Relaxed crystal structures

CaFeN2 (P-1), relaxed in r2SCAN:
{"group": "P-1", "cell": {"a": 5.584, "b": 6.023, "c": 6.731, "alpha": 91.63, "beta": 90.66, "gamma": 110.63}, "sites": [["Ca", "2i", 0.1964, 0.3493, 0.0817], ["Ca", "2i", 0.2954, 0.6378, 0.5614], ["Fe", "2i", 0.0814, 0.1209, 0.6488], ["Fe", "2i", 0.4168, 0.8586, 0.132], ["N", "2i", 0.0452, 0.209, 0.392], ["N", "2i", 0.0974, 0.7097, 0.2045], ["N", "2i", 0.4236, 0.2969, 0.7299], ["N", "2i", 0.4663, 0.8167, 0.8784]]}

SrFe2N3 (P21/c), relaxed in r2SCAN:
{"group": "P2_1/c", "cell": {"a": 6.445, "b": 4.763, "c": 11.85, "beta": 99.33}, "sites": [["Sr", "4e", 0.1501, 0.132, 0.158], ["Fe", "4e", 0.3226, 0.0022, 0.431], ["Fe", "4e", 0.3368, 0.5042, 0.4213], ["N", "4e", 0.1243, 0.2328, 0.9302], ["N", "4e", 0.2434, 0.7389, 0.8143], ["N", "4e", 0.4329, 0.7486, 0.5502]]}

SrFe2N3 (Cc), relaxed in r2SCAN:
{"group": "Cc", "cell": {"a": 5.447, "b": 10.863, "c": 5.21, "beta": 94.25}, "sites": [["Sr", "4a", 0, 0.0979, 0], ["Fe", "4a", -0.0087, 0.4153, 0.0099], ["Fe", "4a", 0.0047, 0.7383, 0.0192], ["N", "4a", 0.1652, 0.1259, 0.4527], ["N", "4a", 0.0342, 0.4203, 0.3758], ["N", "4a", 0.1869, 0.7071, 0.349]]}
